Relaxed structures from a DFT study of interstitial H at the P core of the 90° Shockley partial in InP (F-43m)

They can include metastable forms and reference structures, such as a clean host or a free molecule. Learned potentials proposed many of the starting structures, and made any amorphous part.

The defect in the dipole's cell (HIn288P288, charge +3, net moment 2 μB), relaxed in r2SCAN:
577
Lattice="20.4103 -20.5032 0.021 22.9027 20.5032 -0.0398 0 0 16.707" pbc="T T T"
In 23.626 -16.655 0.019
P 16.288 -14.081 0.014
In 18.711 -13.232 0.013
P 11.418 -10.689 0.032
P 18.676 -10.674 0.006
In 30.672 -6.459 0.006
In 8.958 -6.379 0.021
P 37.668 -3.897 0.013
P 8.869 -3.814 0.023
In 3.974 -2.986 0.017
In 1.141 0.43 0.011
P 36.89 2.972 -0.01
P 31.883 6.343 0.039
P 17.427 6.442 -0.005
P 24.595 6.421 -0.012
In 34.308 7.229 0.005
In 19.825 7.286 -0.013
In 27.017 7.264 -0.005
P 12.647 9.805 -0.021
P 19.837 9.836 -0.002
P 27.054 9.825 -0.006
In 15.042 10.637 0.022
In 22.236 10.693 -0.011
In 29.474 10.677 0.01
P 29.448 13.243 -0.008
P 22.186 13.252 -0.013
In 17.381 14.045 -0.004
In 24.593 14.1 -0.016
P 24.465 16.658 -0.029
In 19.627 17.502 -0.014
P 3.565 -0.446 0.082
In 8.259 0.431 0.059
In 14.642 0.634 0.141
In 31.862 3.765 0.096
P 14.999 13.185 0.074
In 33.108 -3.17 0.222
P 33.716 -0.674 0.704
P 35.783 -0.706 1.467
In 11.938 0.632 1.63
P 12.742 -3.753 1.943
In 12.666 -6.338 2.037
P 29.996 -0.506 1.99
P 22.932 -0.429 2.043
In 25.376 0.447 1.976
In 40.903 0.49 2.02
P 11.419 3.087 2.027
In 6.755 3.904 2.044
In 9.056 7.295 2.027
P 17.645 -17.481 2.098
In 20.066 -16.636 2.104
P 19.923 -14.087 2.099
P 27.082 -14.058 2.071
In 15.036 -13.271 2.104
In 22.329 -13.236 2.097
P 15.036 -10.695 2.099
P 22.285 -10.682 2.089
P 29.442 -10.673 2.071
In 31.85 -9.895 2.08
In 10.211 -9.785 2.12
In 17.464 -9.832 2.097
In 24.682 -9.82 2.086
P 31.828 -7.361 2.08
P 17.514 -7.264 2.097
P 24.71 -7.266 2.079
P 10.227 -7.197 2.108
In 19.942 -6.412 2.087
In 27.107 -6.424 2.077
P 27.203 -3.866 2.064
P 5.234 -3.821 2.115
P 20.091 -3.849 2.086
In 36.46 -3.184 2.126
In 15.253 -2.973 2.052
In 22.516 -2.971 2.068
In 29.597 -3.049 2.082
In 7.654 -2.926 2.145
P 15.833 -0.457 2.107
In 4.819 0.433 2.139
In 18.239 0.441 2.068
P 4.402 2.973 2.081
P 18.489 2.988 2.071
P 25.699 2.991 2.051
In 35.541 3.694 2.077
In 28.155 3.82 2.061
In 20.894 3.862 2.068
In 13.786 3.977 2.075
P 35.517 6.291 2.087
P 20.997 6.416 2.076
P 28.238 6.386 2.076
P 13.839 6.498 2.079
In 30.671 7.227 2.128
In 16.248 7.28 2.086
In 23.402 7.283 2.076
P 16.246 9.822 2.105
P 23.436 9.841 2.079
P 30.703 9.808 2.098
In 18.637 10.675 2.086
In 25.848 10.695 2.08
P 18.586 13.231 2.087
P 25.817 13.257 2.075
In 20.979 14.086 2.076
In 28.233 14.119 2.082
P 20.848 16.647 2.061
In 23.241 17.511 2.057
P 22.879 20.062 2.059
In 34.208 -6.55 2.207
P 33.038 2.846 2.235
P 7.285 -0.38 2.257
P 34.109 -4.006 2.377
H 35.643 0.137 2.607
In 32.296 0.394 2.612
P 12.36 -0.462 3.908
In 28.805 0.427 4.036
In 11.622 -2.939 4.096
P 26.422 -0.439 4.12
P 39.777 -0.448 4.118
In 21.764 0.441 4.148
P 14.93 2.993 4.125
In 24.493 3.859 4.141
In 39.359 3.902 4.149
In 10.243 3.975 4.138
P 10.255 6.505 4.119
P 24.453 16.649 4.149
P 21.244 -17.518 4.196
In 23.644 -16.658 4.196
P 16.299 -14.065 4.194
P 23.513 -14.107 4.186
In 18.725 -13.227 4.188
In 25.902 -13.245 4.177
P 11.42 -10.694 4.2
P 18.684 -10.674 4.182
P 25.852 -10.696 4.173
In 28.245 -9.865 4.164
In 13.833 -9.786 4.179
In 21.097 -9.825 4.178
P 21.137 -7.269 4.171
P 28.24 -7.326 4.166
P 13.86 -7.201 4.157
In 30.651 -6.593 4.177
In 16.308 -6.381 4.179
In 23.54 -6.402 4.166
In 9.027 -6.265 4.199
P 30.625 -4.069 4.154
P 37.712 -3.876 4.205
P 16.423 -3.809 4.18
P 23.672 -3.845 4.157
P 9.06 -3.653 4.205
In 3.955 -2.992 4.193
In 18.892 -2.979 4.165
In 26.076 -2.986 4.152
P 3.594 -0.444 4.196
P 19.319 -0.438 4.192
In 1.183 0.44 4.162
In 14.726 0.439 4.208
P 29.351 2.942 4.171
P 22.068 2.99 4.152
P 36.906 3.027 4.181
P 7.875 3.102 4.155
In 17.322 3.856 4.156
P 31.878 6.336 4.237
P 17.409 6.406 4.171
P 24.607 6.419 4.156
In 34.306 7.224 4.172
In 12.649 7.316 4.165
In 19.807 7.265 4.164
In 27.028 7.277 4.159
P 12.641 9.848 4.166
P 19.829 9.819 4.169
P 27.076 9.845 4.163
In 15.052 10.629 4.201
In 22.228 10.682 4.167
In 29.498 10.719 4.176
P 15.027 13.171 4.249
P 22.181 13.24 4.165
P 29.508 13.302 4.164
In 17.397 14.052 4.181
In 24.587 14.092 4.161
In 19.676 17.48 4.162
In 31.847 3.758 4.316
In 8.359 0.59 4.399
In 32.908 -3.127 4.478
In 37.553 0.629 4.523
P 32.255 -0.632 5.106
In 10.856 0.621 5.641
P 30.175 -0.63 5.932
P 27.18 -3.892 6.25
P 20.092 -3.849 6.246
In 29.571 -3.121 6.226
In 22.516 -2.976 6.246
P 36.127 -0.521 6.182
P 22.914 -0.434 6.241
In 40.961 0.448 6.243
In 25.325 0.465 6.228
P 18.474 2.981 6.246
P 25.676 3.005 6.24
P 11.431 3.058 6.178
In 13.802 3.904 6.2
In 20.888 3.852 6.24
In 28.118 3.857 6.231
P 13.836 6.444 6.232
P 20.994 6.408 6.25
In 9.062 7.297 6.222
In 23.402 7.271 6.245
P 25.807 13.241 6.248
In 28.222 14.096 6.247
In 23.253 17.51 6.246
P 22.951 20.068 6.233
P 17.626 -17.516 6.286
In 20.049 -16.651 6.287
P 19.914 -14.099 6.281
P 27.087 -14.06 6.28
In 15.08 -13.217 6.288
In 22.322 -13.246 6.276
P 15.055 -10.655 6.266
P 22.279 -10.69 6.269
P 29.449 -10.666 6.256
In 31.852 -9.864 6.282
In 10.213 -9.785 6.286
In 17.482 -9.815 6.269
In 24.676 -9.826 6.259
P 17.525 -7.254 6.256
P 24.702 -7.273 6.257
P 31.844 -7.326 6.288
P 10.229 -7.196 6.284
In 19.95 -6.407 6.257
In 27.102 -6.446 6.257
In 12.667 -6.33 6.267
P 5.212 -3.851 6.273
P 12.737 -3.74 6.272
In 36.529 -3.076 6.299
In 15.237 -2.953 6.294
In 7.62 -2.942 6.275
In 4.672 0.43 6.328
In 18.14 0.438 6.286
P 4.395 2.981 6.274
In 6.758 3.898 6.27
In 35.646 3.866 6.318
P 28.225 6.413 6.255
P 35.563 6.415 6.267
In 16.235 7.266 6.259
In 30.658 7.256 6.3
P 16.244 9.81 6.286
P 23.433 9.83 6.253
P 30.698 9.829 6.27
In 18.638 10.66 6.258
In 25.845 10.68 6.252
P 18.597 13.214 6.26
In 20.987 14.083 6.259
P 20.86 16.644 6.257
In 34.236 -6.523 6.356
P 7.054 -0.44 6.358
P 15.672 -0.406 6.393
P 33.226 2.959 6.422
P 34.197 -3.974 6.465
In 33.831 0.493 6.811
P 10.709 -0.425 8.048
P 26.613 -0.429 8.238
In 29.097 0.441 8.167
In 37.369 0.391 8.245
P 25.873 -10.649 8.349
In 28.272 -9.811 8.342
P 21.132 -7.264 8.35
P 28.298 -7.259 8.345
P 13.891 -7.241 8.333
In 23.54 -6.399 8.345
P 16.474 -3.851 8.344
P 30.775 -3.862 8.344
P 23.68 -3.837 8.336
In 18.921 -2.996 8.342
In 26.086 -2.958 8.328
In 11.29 -2.938 8.275
P 19.343 -0.458 8.332
P 39.769 -0.451 8.308
In 21.751 0.447 8.319
P 7.944 2.99 8.337
P 22.061 2.993 8.332
P 29.38 2.978 8.296
P 14.951 3.138 8.332
In 10.286 3.925 8.269
In 17.368 3.9 8.336
In 24.482 3.871 8.328
In 39.309 3.854 8.347
P 17.428 6.44 8.346
P 24.593 6.424 8.34
P 10.257 6.461 8.301
In 12.654 7.27 8.321
In 19.826 7.285 8.34
In 27.015 7.267 8.348
P 12.649 9.805 8.331
P 19.837 9.835 8.35
P 27.052 9.827 8.347
In 22.238 10.688 8.345
P 22.191 13.245 8.348
P 29.446 13.245 8.344
In 24.598 14.096 8.341
P 24.473 16.653 8.335
In 19.659 17.494 8.346
P 21.237 -17.522 8.378
In 23.63 -16.651 8.378
P 16.287 -14.095 8.374
P 23.518 -14.096 8.365
In 18.708 -13.238 8.371
In 25.896 -13.195 8.352
P 11.415 -10.673 8.382
P 18.676 -10.678 8.361
In 13.841 -9.812 8.36
In 21.091 -9.825 8.356
In 8.957 -6.377 8.374
In 16.33 -6.411 8.351
In 30.696 -6.428 8.364
P 37.713 -3.931 8.371
P 8.867 -3.813 8.376
In 3.981 -2.989 8.376
P 3.587 -0.447 8.447
In 1.172 0.434 8.403
In 8.261 0.431 8.416
P 36.892 2.928 8.367
P 31.878 6.36 8.388
In 34.301 7.25 8.358
In 15.044 10.636 8.375
In 29.472 10.679 8.361
P 15.01 13.183 8.427
In 17.399 14.021 8.352
In 14.643 0.634 8.493
In 31.854 3.786 8.458
In 33.176 -3.091 8.621
P 33.926 -0.619 9.232
In 11.937 0.631 9.985
P 35.98 -0.638 10.121
P 12.741 -3.75 10.296
P 30.017 -0.497 10.327
In 25.37 0.45 10.328
P 27.084 -14.058 10.425
P 22.285 -10.684 10.442
P 29.445 -10.671 10.425
In 31.853 -9.893 10.432
In 24.682 -9.819 10.439
P 31.839 -7.358 10.432
P 24.713 -7.265 10.431
In 19.941 -6.413 10.44
In 27.11 -6.42 10.427
In 12.666 -6.334 10.391
P 27.211 -3.862 10.412
P 20.088 -3.85 10.439
In 15.251 -2.971 10.406
In 22.512 -2.97 10.42
In 29.606 -3.04 10.423
P 22.927 -0.428 10.396
In 18.238 0.442 10.423
In 40.877 0.447 10.425
P 4.404 2.972 10.438
P 18.489 2.989 10.424
P 25.695 2.994 10.404
P 11.419 3.086 10.38
In 35.538 3.72 10.44
In 28.151 3.825 10.413
In 6.757 3.904 10.399
In 20.893 3.864 10.422
In 13.786 3.976 10.428
P 35.507 6.314 10.428
P 20.997 6.418 10.431
P 28.235 6.39 10.429
P 13.839 6.496 10.431
In 9.057 7.296 10.381
In 16.249 7.275 10.438
In 23.402 7.282 10.432
P 23.436 9.84 10.437
In 18.64 10.666 10.443
In 25.848 10.694 10.437
P 18.592 13.218 10.449
P 25.818 13.256 10.435
In 20.98 14.085 10.437
In 28.234 14.117 10.438
P 20.853 16.642 10.432
In 23.242 17.509 10.42
P 22.873 20.056 10.424
P 17.641 -17.51 10.461
In 20.051 -16.646 10.465
P 19.919 -14.095 10.456
In 15.03 -13.273 10.461
In 22.324 -13.239 10.452
P 15.036 -10.695 10.452
In 10.209 -9.778 10.475
In 17.463 -9.833 10.451
P 17.514 -7.264 10.451
P 10.226 -7.191 10.462
P 5.236 -3.823 10.475
In 36.509 -3.15 10.462
In 7.655 -2.928 10.502
P 15.832 -0.455 10.461
In 4.826 0.432 10.508
In 30.667 7.237 10.481
P 16.248 9.815 10.456
P 30.701 9.816 10.45
In 34.221 -6.548 10.56
P 7.29 -0.381 10.616
P 33.025 2.883 10.587
P 34.161 -4.01 10.736
In 32.317 0.421 10.951
P 12.359 -0.463 12.264
In 37.099 0.435 12.345
P 39.575 -0.437 12.431
In 28.806 0.427 12.368
In 23.64 -16.66 12.55
P 16.281 -14.107 12.541
P 23.51 -14.109 12.539
In 18.702 -13.248 12.54
In 25.899 -13.247 12.53
P 18.676 -10.69 12.534
P 25.849 -10.699 12.526
In 28.242 -9.869 12.517
In 13.833 -9.784 12.531
In 21.089 -9.834 12.53
P 21.133 -7.275 12.523
P 28.237 -7.33 12.516
P 13.86 -7.199 12.51
In 30.648 -6.601 12.525
In 16.308 -6.38 12.532
In 23.536 -6.405 12.517
P 30.622 -4.079 12.493
P 16.422 -3.808 12.533
P 23.669 -3.848 12.507
In 18.892 -2.979 12.519
In 26.072 -2.986 12.496
In 11.622 -2.938 12.451
P 19.319 -0.438 12.547
P 26.422 -0.439 12.466
In 1.164 0.431 12.533
In 21.764 0.442 12.504
P 29.344 2.944 12.522
P 14.93 2.993 12.48
P 22.068 2.99 12.506
P 36.856 2.973 12.505
P 7.876 3.099 12.508
In 39.299 3.841 12.494
In 17.322 3.855 12.511
In 24.493 3.858 12.497
In 10.243 3.972 12.492
P 17.409 6.405 12.526
P 24.608 6.418 12.512
P 10.254 6.501 12.471
In 34.304 7.232 12.52
In 12.648 7.311 12.517
In 19.807 7.264 12.52
In 27.029 7.276 12.516
P 12.639 9.841 12.518
P 19.828 9.818 12.53
P 27.077 9.844 12.52
In 22.226 10.683 12.525
In 29.499 10.719 12.533
P 22.179 13.241 12.526
P 29.509 13.301 12.521
In 17.394 14.044 12.54
In 24.584 14.093 12.52
P 24.449 16.649 12.514
In 19.643 17.526 12.501
P 21.243 -17.524 12.55
P 11.418 -10.687 12.553
In 9.028 -6.266 12.556
P 37.705 -3.901 12.562
P 9.062 -3.654 12.562
In 3.951 -2.993 12.552
P 3.581 -0.446 12.556
In 14.724 0.439 12.562
P 31.873 6.352 12.59
In 15.052 10.615 12.552
P 15.029 13.151 12.599
In 31.833 3.778 12.662
In 32.908 -3.143 12.803
In 8.362 0.587 12.758
P 32.217 -0.653 13.398
In 10.856 0.621 13.997
P 30.158 -0.641 14.27
P 36.102 -0.497 14.468
In 40.825 0.431 14.528
P 11.432 3.057 14.533
P 17.61 -17.52 14.626
In 20.031 -16.661 14.631
P 19.906 -14.106 14.631
P 27.084 -14.064 14.632
In 22.313 -13.252 14.627
In 15.074 -13.225 14.626
P 15.053 -10.661 14.615
P 22.274 -10.695 14.621
P 29.444 -10.673 14.608
In 31.847 -9.875 14.633
In 10.215 -9.79 14.644
In 17.479 -9.819 14.619
In 24.67 -9.831 14.61
P 17.525 -7.257 14.607
P 24.695 -7.278 14.608
P 31.835 -7.338 14.638
P 10.231 -7.2 14.64
In 27.094 -6.453 14.605
In 19.949 -6.409 14.609
In 12.668 -6.332 14.621
P 5.212 -3.852 14.628
P 20.093 -3.85 14.598
P 27.165 -3.899 14.596
P 12.738 -3.741 14.627
In 29.555 -3.134 14.557
In 15.237 -2.953 14.648
In 22.517 -2.977 14.598
In 36.49 -3.049 14.621
In 7.62 -2.943 14.63
P 22.918 -0.435 14.594
In 18.14 0.438 14.641
In 25.331 0.461 14.579
P 4.395 2.979 14.626
P 18.474 2.981 14.602
P 25.677 3.002 14.595
In 6.758 3.895 14.622
In 13.803 3.904 14.554
In 20.888 3.851 14.595
In 28.119 3.852 14.585
In 35.629 3.853 14.619
P 13.835 6.443 14.586
P 20.994 6.407 14.606
P 28.227 6.409 14.612
P 35.557 6.406 14.611
In 9.059 7.291 14.575
In 16.234 7.265 14.614
In 23.402 7.27 14.6
P 16.242 9.808 14.643
P 23.433 9.829 14.608
P 30.699 9.827 14.628
In 18.635 10.663 14.617
In 25.846 10.679 14.608
P 18.59 13.216 14.625
P 25.808 13.239 14.604
In 20.973 14.1 14.609
In 28.222 14.095 14.602
P 20.83 16.662 14.6
In 23.226 17.522 14.596
P 22.86 20.073 14.57
In 34.229 -6.546 14.696
P 7.05 -0.442 14.712
P 15.671 -0.406 14.747
In 4.668 0.428 14.68
In 30.66 7.254 14.66
P 34.18 -4.005 14.795
P 33.21 2.95 14.754
In 33.79 0.469 15.047
P 10.707 -0.426 16.404
In 29.104 0.432 16.517
In 37.354 0.474 16.454
In 11.291 -2.94 16.629
P 26.618 -0.434 16.592
In 10.286 3.925 16.623
P 21.232 -17.523 16.72
P 23.513 -14.101 16.716
In 25.891 -13.202 16.704
P 25.863 -10.657 16.701
In 13.841 -9.818 16.711
In 21.091 -9.824 16.709
In 28.263 -9.825 16.693
P 21.131 -7.263 16.703
P 28.276 -7.276 16.697
P 13.892 -7.246 16.686
In 16.331 -6.413 16.703
In 23.54 -6.4 16.699
P 16.476 -3.853 16.696
P 30.714 -3.9 16.691
P 23.681 -3.838 16.689
In 18.923 -2.998 16.695
In 26.087 -2.962 16.681
P 19.345 -0.459 16.685
P 39.718 -0.44 16.668
In 21.755 0.445 16.673
P 7.944 2.989 16.69
P 22.062 2.991 16.686
P 29.384 2.969 16.652
P 14.951 3.139 16.686
In 17.368 3.901 16.691
In 24.484 3.868 16.683
In 39.318 3.874 16.682
P 10.256 6.46 16.655
In 12.653 7.27 16.675
